Relaxed structures from a DFT study of Co substituting for Si at the Σ9 (221)[1-10] symmetric tilt grain boundary in fluorite CoSi2

They can include metastable forms and reference structures, such as a clean host or a free molecule. Learned potentials proposed many of the starting structures, and made any amorphous part.

A periodic cell (85 Co and 167 Si atoms), relaxed in r2SCAN with the first 42 atoms held:
252
Lattice="11.276 0 0 0 11.276 0 0 0 24.9794" pbc="T T T"
Si 0.94 6.16 0.242
Si 4.698 6.16 0.242
Si 8.457 6.16 0.242
Co 2.819 4.987 0.597
Co 6.578 4.987 0.597
Co 10.336 4.987 0.597
Si 0.94 3.656 0.816
Si 4.698 3.656 0.816
Si 8.457 3.656 0.816
Si 2.819 9.243 1.074
Si 6.578 9.243 1.074
Si 10.336 9.243 1.074
Co 0.94 8.095 1.354
Co 4.698 8.095 1.354
Co 8.457 8.095 1.354
Si 2.819 6.859 1.876
Si 6.578 6.859 1.876
Si 10.336 6.859 1.876
Si 0.94 1.265 1.994
Si 4.698 1.265 1.994
Si 8.457 1.265 1.994
Si 0.94 6.903 22.986
Si 4.698 6.903 22.986
Si 8.457 6.903 22.986
Si 2.819 1.221 23.104
Si 6.578 1.221 23.104
Si 10.336 1.221 23.104
Co 0.94 2.457 23.626
Co 4.698 2.457 23.626
Co 8.457 2.457 23.626
Si 2.819 3.605 23.905
Si 6.578 3.605 23.905
Si 10.336 3.605 23.905
Si 0.94 9.294 24.164
Si 4.698 9.294 24.164
Si 8.457 9.294 24.164
Co 2.819 10.625 24.382
Co 6.578 10.625 24.382
Co 10.336 10.625 24.382
Si 0.94 0.522 24.738
Si 4.698 0.522 24.738
Si 8.457 0.522 24.738
Co 2.817 0.003 2.103
Co 6.577 0.002 2.112
Co 10.34 11.273 2.119
Si 6.578 4.386 2.749
Si 10.336 4.384 2.749
Si 0.942 9.977 2.73
Si 4.696 9.984 2.71
Si 8.458 9.985 2.718
Si 2.82 4.395 2.754
Co 0.943 3.137 3.103
Co 4.698 3.137 3.102
Co 8.457 3.137 3.113
Si 2.82 1.871 3.57
Si 6.579 1.872 3.577
Si 10.338 1.874 3.571
Si 0.94 7.498 3.613
Si 4.699 7.494 3.605
Si 8.459 7.5 3.611
Co 2.821 6.278 4.1
Co 6.581 6.268 4.078
Co 10.335 6.268 4.075
Si 2.817 10.658 4.401
Si 6.57 10.659 4.41
Si 10.343 10.658 4.421
Si 0.94 5.003 4.488
Si 4.702 4.999 4.493
Si 8.459 5.001 4.506
Co 0.955 9.395 4.91
Co 4.683 9.4 4.872
Co 8.453 9.413 4.886
Si 0.949 2.521 5.346
Si 4.7 2.511 5.335
Si 8.454 2.532 5.363
Si 2.814 8.128 5.445
Si 6.586 8.149 5.379
Si 10.335 8.155 5.381
Co 2.829 1.247 5.758
Co 6.574 1.256 5.772
Co 10.339 1.271 5.758
Si 0.938 0.015 6.213
Si 4.704 0.003 6.224
Si 8.466 0.018 6.205
Si 2.823 5.644 6.298
Si 6.58 5.639 6.274
Si 10.342 5.634 6.268
Co 4.706 4.348 6.699
Co 0.947 4.375 6.699
Co 8.458 4.388 6.744
Si 4.722 8.789 7.013
Si 2.823 3.101 7.114
Si 6.59 3.114 7.136
Si 10.345 3.129 7.133
Si 0.94 8.752 7.125
Si 8.464 8.781 7.097
Co 6.56 7.518 7.623
Co 10.321 7.509 7.596
Co 2.859 7.502 7.721
Si 2.833 0.618 7.979
Si 6.581 0.653 7.997
Si 10.346 0.691 7.991
Si 4.69 6.168 8.04
Si 0.941 6.258 8.034
Si 8.464 6.257 8.077
Co 4.715 10.593 8.429
Co 0.909 10.679 8.404
Co 8.493 10.697 8.404
Si 2.741 9.461 8.846
Si 6.678 9.474 8.833
Si 0.99 3.775 8.888
Si 4.71 3.756 8.899
Si 8.476 3.781 8.949
Si 10.331 9.425 8.866
Co 4.75 8.183 9.29
Co 2.848 2.466 9.362
Co 6.576 2.519 9.4
Co 10.378 2.556 9.403
Si 8.486 1.296 9.748
Si 4.716 1.235 9.758
Si 0.954 1.264 9.751
Si 6.675 6.873 9.781
Si 10.363 6.938 9.767
Co 1.056 5.708 10.288
Co 4.692 5.703 10.306
Si 2.86 4.345 10.44
Co 8.503 5.627 10.428
Si 6.541 4.411 10.51
Si 10.461 4.452 10.497
Si 0.932 10.039 10.598
Si 8.461 10.073 10.605
Si 4.702 10.104 10.655
Co 2.84 8.736 10.999
Co 6.554 8.819 11.049
Co 10.313 8.836 11.13
Si 0.906 7.695 11.383
Si 8.449 7.689 11.427
Si 4.711 7.672 11.517
Si 2.827 1.971 11.672
Si 6.557 1.969 11.69
Si 10.363 1.986 11.678
Co 0.962 0.615 11.893
Co 4.683 0.623 11.93
Co 8.46 0.663 11.891
Si 2.803 10.638 12.199
Si 6.607 10.729 12.246
Si 10.331 10.762 12.257
Si 2.834 5.116 12.667
Si 10.304 5.12 12.744
Si 6.627 5.107 12.756
Co 0.955 6.28 13.037
Co 4.721 6.25 13.097
Co 8.462 6.323 13.117
Si 2.823 7.601 13.274
Si 6.58 7.633 13.286
Si 10.365 7.628 13.286
Si 0.949 2.025 13.553
Si 4.716 2.026 13.583
Si 8.478 2.042 13.566
Co 2.83 3.185 13.814
Co 6.596 3.175 13.86
Co 10.354 3.187 13.851
Si 0.956 4.421 14.342
Si 4.707 4.399 14.372
Si 8.472 4.422 14.373
Si 2.837 10.048 14.477
Si 6.587 10.035 14.492
Si 10.352 10.017 14.486
Co 0.94 0.013 14.622
Co 8.479 0.009 14.596
Co 4.718 0.021 14.656
Si 2.825 1.296 15.208
Si 6.598 1.293 15.223
Si 10.348 1.302 15.213
Si 0.95 6.89 15.203
Si 4.71 6.887 15.239
Si 8.472 6.896 15.265
Co 2.829 8.142 15.563
Co 6.585 8.143 15.586
Co 10.354 8.138 15.589
Si 2.828 3.776 16.089
Si 6.59 3.778 16.117
Si 10.351 3.782 16.107
Si 0.956 9.405 16.056
Si 4.704 9.405 16.062
Si 8.469 9.407 16.057
Co 0.955 5.015 16.544
Co 4.706 5.007 16.565
Co 8.47 5.011 16.571
Si 0.948 0.619 16.91
Si 4.708 0.622 16.924
Si 8.471 0.617 16.907
Si 2.829 6.28 16.977
Si 6.584 6.276 16.991
Si 10.352 6.275 16.989
Co 2.824 1.874 17.377
Co 6.593 1.867 17.389
Co 10.344 1.871 17.381
Si 2.827 8.749 17.83
Si 10.347 8.749 17.839
Si 6.585 8.75 17.841
Si 0.947 3.134 17.875
Si 4.707 3.124 17.88
Si 8.467 3.128 17.888
Co 0.949 10.014 18.248
Co 8.465 10.014 18.247
Co 4.703 10.012 18.254
Si 0.947 5.642 18.747
Si 2.825 11.274 18.71
Si 6.584 11.267 18.715
Si 10.344 11.271 18.71
Si 4.705 5.643 18.757
Si 8.464 5.644 18.762
Co 2.824 6.898 19.205
Co 6.583 6.899 19.214
Co 10.345 6.898 19.213
Si 2.823 2.517 19.593
Si 6.584 2.516 19.6
Si 10.342 2.517 19.596
Si 0.946 8.164 19.621
Si 4.702 8.163 19.624
Si 8.463 8.164 19.622
Co 0.943 3.779 20.093
Co 4.703 3.775 20.096
Co 8.462 3.777 20.101
Si 0.944 10.64 20.474
Si 4.7 10.639 20.476
Si 8.461 10.639 20.473
Si 2.822 5.027 20.563
Si 6.581 5.027 20.568
Si 10.34 5.028 20.569
Co 2.821 0.63 20.905
Co 6.58 0.626 20.908
Co 10.339 0.628 20.906
Si 0.941 1.862 21.363
Si 4.699 1.86 21.364
Si 8.459 1.859 21.365
Si 2.821 7.509 21.398
Si 6.579 7.51 21.403
Si 10.339 7.509 21.403
Co 0.942 8.774 21.868
Co 4.698 8.773 21.869
Co 8.458 8.774 21.869
Si 2.82 10.022 22.232
Si 6.577 10.02 22.233
Si 10.337 10.021 22.231
Si 0.941 4.345 22.262
Si 4.7 4.345 22.263
Si 8.459 4.346 22.266
Co 2.82 5.64 22.871
Co 6.578 5.641 22.876
Co 10.338 5.642 22.878

A periodic cell (85 Co and 167 Si atoms), relaxed in r2SCAN with the first 42 atoms held:
252
Lattice="11.276 0 0 0 11.276 0 0 0 24.9794" pbc="T T T"
Si 0.94 6.16 0.242
Si 4.698 6.16 0.242
Si 8.457 6.16 0.242
Co 2.819 4.987 0.597
Co 6.578 4.987 0.597
Co 10.336 4.987 0.597
Si 0.94 3.656 0.816
Si 4.698 3.656 0.816
Si 8.457 3.656 0.816
Si 2.819 9.243 1.074
Si 6.578 9.243 1.074
Si 10.336 9.243 1.074
Co 0.94 8.095 1.354
Co 4.698 8.095 1.354
Co 8.457 8.095 1.354
Si 2.819 6.859 1.876
Si 6.578 6.859 1.876
Si 10.336 6.859 1.876
Si 0.94 1.265 1.994
Si 4.698 1.265 1.994
Si 8.457 1.265 1.994
Si 0.94 6.903 22.986
Si 4.698 6.903 22.986
Si 8.457 6.903 22.986
Si 2.819 1.221 23.104
Si 6.578 1.221 23.104
Si 10.336 1.221 23.104
Co 0.94 2.457 23.626
Co 4.698 2.457 23.626
Co 8.457 2.457 23.626
Si 2.819 3.605 23.905
Si 6.578 3.605 23.905
Si 10.336 3.605 23.905
Si 0.94 9.294 24.164
Si 4.698 9.294 24.164
Si 8.457 9.294 24.164
Co 2.819 10.625 24.382
Co 6.578 10.625 24.382
Co 10.336 10.625 24.382
Si 0.94 0.522 24.738
Si 4.698 0.522 24.738
Si 8.457 0.522 24.738
Co 2.82 0.002 2.098
Co 6.577 0.001 2.107
Co 10.338 0 2.107
Si 2.819 4.381 2.749
Si 6.581 4.378 2.748
Si 10.334 4.378 2.748
Si 0.941 9.978 2.718
Si 4.7 9.978 2.718
Si 8.458 9.98 2.719
Co 0.937 3.134 3.11
Co 4.702 3.134 3.111
Co 8.458 3.129 3.117
Si 2.82 1.873 3.557
Si 6.58 1.865 3.585
Si 10.337 1.864 3.586
Si 0.941 7.492 3.616
Si 4.7 7.492 3.616
Si 8.459 7.49 3.616
Co 2.821 6.258 4.078
Co 6.58 6.256 4.076
Co 10.338 6.256 4.076
Si 2.822 10.653 4.401
Si 6.582 10.656 4.413
Si 10.338 10.656 4.413
Si 0.941 4.992 4.513
Si 4.702 4.992 4.513
Si 8.459 4.99 4.513
Co 0.943 9.408 4.889
Co 4.703 9.408 4.889
Co 8.461 9.407 4.889
Si 0.94 2.516 5.354
Si 4.707 2.515 5.354
Si 8.461 2.506 5.365
Si 2.824 8.139 5.393
Si 6.584 8.141 5.383
Si 10.339 8.142 5.383
Co 2.824 1.256 5.731
Co 6.579 1.243 5.781
Co 10.345 1.242 5.782
Si 0.944 11.268 6.227
Si 4.706 11.268 6.226
Si 8.463 11.269 6.229
Si 2.824 5.614 6.271
Si 6.582 5.606 6.271
Si 10.342 5.606 6.272
Co 4.702 4.35 6.744
Co 8.463 4.346 6.739
Co 0.947 4.35 6.745
Si 8.464 8.744 7.097
Si 0.942 8.758 7.097
Si 4.709 8.757 7.096
Si 2.825 3.094 7.151
Si 6.586 3.088 7.171
Si 10.34 3.089 7.171
Co 2.826 7.48 7.611
Co 6.579 7.487 7.594
Co 10.349 7.488 7.595
Si 2.828 0.645 7.881
Si 6.582 0.617 8.008
Si 10.349 0.617 8.009
Si 0.951 6.231 8.068
Si 4.703 6.231 8.067
Si 8.465 6.23 8.064
Co 8.466 10.635 8.425
Co 0.982 10.646 8.453
Co 4.675 10.645 8.452
Si 2.829 9.332 8.843
Si 0.959 3.738 8.937
Si 4.695 3.737 8.937
Si 8.464 3.723 8.936
Si 6.593 9.392 8.855
Si 10.341 9.393 8.856
Co 2.829 2.412 9.428
Co 6.581 2.47 9.445
Co 10.35 2.473 9.445
Si 0.879 1.244 9.835
Si 4.778 1.241 9.835
Si 8.467 1.225 9.784
Si 6.584 6.874 9.756
Si 10.348 6.874 9.757
Si 2.829 6.957 9.796
Co 2.827 0.003 10.095
Co 8.465 5.593 10.345
Co 0.997 5.638 10.369
Co 4.66 5.637 10.368
Si 2.828 4.305 10.516
Si 6.56 4.377 10.518
Si 10.372 4.378 10.519
Si 0.863 9.952 10.592
Si 4.799 9.95 10.588
Si 8.468 9.981 10.614
Co 6.601 8.736 11.107
Co 10.337 8.736 11.108
Co 2.833 9.024 11.282
Si 8.47 7.597 11.409
Si 1 7.659 11.42
Si 4.663 7.657 11.418
Si 6.52 1.838 11.714
Si 10.413 1.84 11.716
Si 2.829 1.971 11.752
Co 8.466 0.559 11.924
Co 1.146 0.405 11.97
Co 4.506 0.395 11.972
Si 10.376 10.666 12.249
Si 6.558 10.665 12.25
Si 2.836 5.11 12.727
Si 6.578 5.063 12.759
Si 10.371 5.065 12.761
Co 8.473 6.22 13.086
Co 0.969 6.278 13.082
Co 4.702 6.277 13.081
Si 6.604 7.577 13.309
Si 10.34 7.577 13.309
Si 2.834 7.679 13.268
Si 2.828 10.32 13.302
Si 0.988 1.923 13.564
Si 4.677 1.918 13.562
Si 8.473 1.982 13.573
Co 6.546 3.085 13.824
Co 10.396 3.088 13.827
Co 2.834 3.16 13.838
Si 8.47 4.333 14.344
Si 0.963 4.389 14.347
Si 4.704 4.389 14.347
Si 6.585 10.024 14.498
Si 10.355 10.026 14.497
Co 1.061 11.173 14.641
Co 4.6 11.169 14.641
Co 8.469 0.001 14.675
Si 6.548 1.236 15.214
Si 10.389 1.238 15.214
Si 2.831 1.278 15.232
Si 8.471 6.876 15.215
Si 0.993 6.98 15.193
Si 4.672 6.978 15.193
Co 2.833 8.463 15.414
Co 6.609 8.128 15.603
Co 10.332 8.129 15.603
Si 2.831 3.789 16.088
Si 6.564 3.781 16.083
Si 10.375 3.784 16.084
Si 0.907 9.406 16.107
Si 4.756 9.404 16.109
Si 8.469 9.395 16.079
Co 8.468 4.986 16.532
Co 0.985 5.078 16.521
Co 4.678 5.076 16.52
Si 0.965 0.615 16.921
Si 4.692 0.614 16.921
Si 8.467 0.635 16.927
Si 2.832 6.399 16.897
Si 6.597 6.268 16.979
Si 10.339 6.269 16.979
Co 2.829 1.892 17.386
Co 6.565 1.879 17.368
Co 10.367 1.881 17.368
Si 2.827 8.807 17.806
Si 6.594 8.755 17.849
Si 10.339 8.755 17.848
Si 8.465 3.118 17.867
Si 0.953 3.171 17.858
Si 4.702 3.171 17.858
Co 0.938 10.027 18.283
Co 4.715 10.025 18.283
Co 8.465 10.027 18.263
Si 2.827 0.007 18.717
Si 6.587 0.011 18.715
Si 10.341 0.012 18.714
Si 8.465 5.639 18.732
Si 0.947 5.654 18.739
Si 4.705 5.654 18.74
Co 2.825 6.927 19.149
Co 6.586 6.894 19.208
Co 10.341 6.895 19.208
Si 2.824 2.536 19.597
Si 6.579 2.522 19.585
Si 10.345 2.523 19.585
Si 0.939 8.167 19.624
Si 4.71 8.166 19.625
Si 8.462 8.163 19.625
Co 0.942 3.792 20.084
Co 4.705 3.791 20.085
Co 8.461 3.775 20.084
Si 2.823 5.049 20.538
Si 0.943 10.65 20.494
Si 4.701 10.65 20.495
Si 8.46 10.646 20.484
Si 6.585 5.029 20.562
Si 10.336 5.029 20.563
Co 2.821 0.642 20.907
Co 6.581 0.638 20.908
Co 10.338 0.639 20.907
Si 0.941 1.875 21.36
Si 4.701 1.874 21.36
Si 8.459 1.868 21.363
Si 2.822 7.51 21.376
Si 6.581 7.509 21.399
Si 10.338 7.509 21.4
Co 0.943 8.772 21.868
Co 4.699 8.771 21.868
Co 8.459 8.775 21.869
Si 2.821 10.023 22.231
Si 6.578 10.024 22.23
Si 10.339 10.024 22.23
Si 0.942 4.348 22.257
Si 4.7 4.348 22.256
Si 8.458 4.344 22.257
Co 2.82 5.64 22.851
Co 6.58 5.64 22.872
Co 10.335 5.64 22.872

A periodic cell (84 Co and 168 Si atoms), relaxed in r2SCAN with the first 42 atoms held:
252
Lattice="11.276 0 0 0 11.276 0 0 0 24.9794" pbc="T T T"
Si 0.94 6.16 0.242
Si 4.698 6.16 0.242
Si 8.457 6.16 0.242
Co 2.819 4.987 0.597
Co 6.578 4.987 0.597
Co 10.336 4.987 0.597
Si 0.94 3.656 0.816
Si 4.698 3.656 0.816
Si 8.457 3.656 0.816
Si 2.819 9.243 1.074
Si 6.578 9.243 1.074
Si 10.336 9.243 1.074
Co 0.94 8.095 1.354
Co 4.698 8.095 1.354
Co 8.457 8.095 1.354
Si 2.819 6.859 1.876
Si 6.578 6.859 1.876
Si 10.336 6.859 1.876
Si 0.94 1.265 1.994
Si 4.698 1.265 1.994
Si 8.457 1.265 1.994
Si 0.94 6.903 22.986
Si 4.698 6.903 22.986
Si 8.457 6.903 22.986
Si 2.819 1.221 23.104
Si 6.578 1.221 23.104
Si 10.336 1.221 23.104
Co 0.94 2.457 23.626
Co 4.698 2.457 23.626
Co 8.457 2.457 23.626
Si 2.819 3.605 23.905
Si 6.578 3.605 23.905
Si 10.336 3.605 23.905
Si 0.94 9.294 24.164
Si 4.698 9.294 24.164
Si 8.457 9.294 24.164
Co 2.819 10.625 24.382
Co 6.578 10.625 24.382
Co 10.336 10.625 24.382
Si 0.94 0.522 24.738
Si 4.698 0.522 24.738
Si 8.457 0.522 24.738
Co 2.82 0.007 2.081
Co 6.578 0.005 2.105
Co 10.339 0.005 2.106
Si 2.82 4.386 2.749
Si 6.584 4.383 2.749
Si 10.332 4.384 2.749
Si 0.941 9.985 2.711
Si 4.7 9.984 2.711
Si 8.458 9.985 2.712
Co 0.935 3.14 3.103
Co 4.706 3.139 3.103
Co 8.458 3.131 3.115
Si 2.821 1.883 3.544
Si 6.58 1.87 3.588
Si 10.338 1.871 3.588
Si 0.941 7.501 3.617
Si 4.7 7.502 3.617
Si 8.458 7.497 3.616
Co 2.821 6.263 4.079
Co 6.578 6.261 4.077
Co 10.339 6.261 4.078
Si 2.822 10.669 4.386
Si 6.584 10.671 4.412
Si 10.335 10.671 4.412
Si 0.94 4.994 4.516
Si 4.702 4.994 4.516
Si 8.459 4.996 4.51
Co 0.945 9.428 4.883
Co 4.7 9.428 4.883
Co 8.46 9.421 4.88
Si 0.937 2.525 5.341
Si 4.709 2.525 5.342
Si 8.461 2.517 5.363
Si 2.824 8.156 5.373
Si 6.582 8.158 5.364
Si 10.341 8.158 5.364
Co 2.824 1.271 5.708
Co 6.58 1.257 5.792
Co 10.344 1.257 5.792
Si 0.939 0.005 6.23
Si 4.711 0.005 6.23
Si 8.463 0.001 6.236
Si 2.824 5.621 6.267
Si 6.578 5.619 6.273
Si 10.347 5.619 6.274
Co 8.463 4.358 6.735
Co 0.952 4.342 6.75
Co 4.699 4.342 6.751
Si 0.939 8.787 7.081
Si 4.711 8.787 7.082
Si 8.463 8.772 7.088
Si 2.826 3.096 7.162
Si 6.592 3.102 7.184
Si 10.336 3.103 7.184
Co 2.826 7.505 7.585
Co 6.57 7.526 7.575
Co 10.358 7.526 7.576
Si 2.826 0.664 7.822
Si 6.588 0.644 8.013
Si 10.341 0.643 8.014
Si 0.945 6.249 8.029
Si 4.709 6.25 8.029
Si 8.465 6.271 8.022
Co 1.002 10.681 8.488
Co 4.651 10.682 8.49
Co 8.465 10.66 8.453
Si 2.827 9.323 8.808
Si 0.96 3.742 8.941
Si 4.695 3.742 8.941
Si 8.465 3.745 8.931
Si 6.612 9.403 8.853
Si 10.319 9.403 8.853
Co 2.829 2.321 9.501
Co 6.594 2.503 9.49
Co 10.338 2.503 9.49
Si 6.577 6.905 9.739
Si 10.355 6.905 9.739
Si 2.828 6.952 9.75
Si 8.467 1.24 9.814
Si 0.802 1.266 9.888
Si 4.856 1.266 9.891
Si 2.829 0.045 10.24
Co 8.466 5.659 10.249
Co 1.011 5.683 10.309
Co 4.644 5.684 10.308
Si 2.828 4.335 10.48
Si 6.571 4.468 10.495
Si 10.361 4.468 10.496
Si 0.8 9.924 10.574
Si 4.858 9.924 10.574
Si 8.467 9.98 10.645
Co 6.596 8.742 11.129
Co 10.339 8.742 11.128
Si 8.467 7.595 11.419
Si 1.033 7.67 11.43
Si 4.625 7.67 11.429
Co 2.829 9.222 11.361
Si 6.635 1.929 11.75
Si 10.305 1.926 11.75
Si 2.831 2.098 11.85
Co 1.406 0.243 12.023
Co 4.248 0.239 12.025
Co 8.467 0.539 11.965
Si 6.484 10.695 12.287
Si 10.448 10.694 12.285
Si 2.833 5.029 12.722
Si 6.557 5.01 12.763
Si 10.385 5.013 12.763
Co 0.987 6.248 13.064
Co 4.679 6.248 13.063
Co 8.47 6.165 13.064
Si 6.604 7.531 13.299
Si 10.336 7.531 13.299
Si 2.832 7.637 13.283
Si 0.981 1.859 13.566
Si 4.682 1.855 13.565
Si 8.47 1.947 13.638
Si 2.827 10.172 13.555
Co 6.529 3.045 13.844
Co 10.409 3.047 13.844
Co 2.833 3.121 13.89
Si 8.469 4.299 14.348
Si 0.966 4.364 14.359
Si 4.699 4.364 14.358
Si 6.609 9.986 14.508
Si 10.329 9.988 14.508
Co 1.012 11.144 14.66
Co 4.645 11.138 14.661
Co 8.468 11.244 14.724
Si 2.83 1.218 15.245
Si 6.553 1.207 15.243
Si 10.381 1.209 15.243
Si 8.47 6.836 15.197
Si 0.998 6.942 15.188
Si 4.667 6.94 15.188
Co 2.833 8.442 15.413
Co 6.608 8.084 15.591
Co 10.331 8.085 15.591
Si 2.829 3.757 16.118
Si 6.558 3.756 16.095
Si 10.379 3.758 16.095
Si 8.468 9.35 16.095
Si 0.894 9.369 16.115
Si 4.769 9.368 16.118
Co 8.467 4.959 16.529
Co 0.985 5.058 16.53
Co 4.676 5.055 16.53
Si 0.958 0.589 16.933
Si 4.697 0.588 16.933
Si 2.83 6.368 16.914
Si 8.467 0.613 16.956
Si 6.598 6.24 16.983
Si 10.335 6.24 16.983
Co 2.828 1.855 17.4
Co 6.564 1.862 17.39
Co 10.366 1.864 17.39
Si 6.596 8.728 17.846
Si 10.336 8.728 17.845
Si 2.827 8.783 17.805
Si 0.956 3.149 17.867
Si 4.698 3.149 17.868
Si 8.464 3.099 17.875
Co 0.936 9.998 18.285
Co 4.717 9.997 18.287
Co 8.465 9.999 18.272
Si 0.947 5.638 18.746
Si 4.703 5.638 18.747
Si 8.464 5.621 18.731
Si 2.826 11.25 18.726
Si 6.586 11.262 18.724
Si 10.342 11.263 18.722
Co 2.825 6.912 19.16
Co 6.586 6.876 19.209
Co 10.34 6.877 19.209
Si 2.823 2.522 19.604
Si 6.577 2.513 19.598
Si 10.345 2.513 19.597
Si 0.938 8.148 19.631
Si 4.71 8.147 19.632
Si 8.461 8.143 19.632
Co 0.944 3.78 20.091
Co 4.702 3.779 20.091
Co 8.461 3.765 20.089
Si 2.822 5.038 20.544
Si 0.941 10.639 20.494
Si 4.702 10.639 20.494
Si 8.46 10.635 20.487
Si 6.583 5.016 20.567
Si 10.336 5.017 20.567
Co 2.821 0.63 20.91
Co 6.581 0.628 20.912
Co 10.338 0.629 20.911
Si 0.941 1.864 21.364
Si 4.7 1.863 21.364
Si 8.459 1.858 21.367
Si 2.821 7.505 21.38
Si 6.581 7.502 21.399
Si 10.338 7.502 21.4
Co 0.942 8.768 21.87
Co 4.7 8.768 21.87
Co 8.459 8.77 21.871
Si 2.82 10.015 22.234
Si 6.579 10.016 22.234
Si 10.338 10.017 22.234
Si 0.942 4.345 22.259
Si 4.699 4.345 22.259
Si 8.458 4.342 22.259
Co 2.82 5.638 22.852
Co 6.58 5.638 22.872
Co 10.335 5.638 22.873
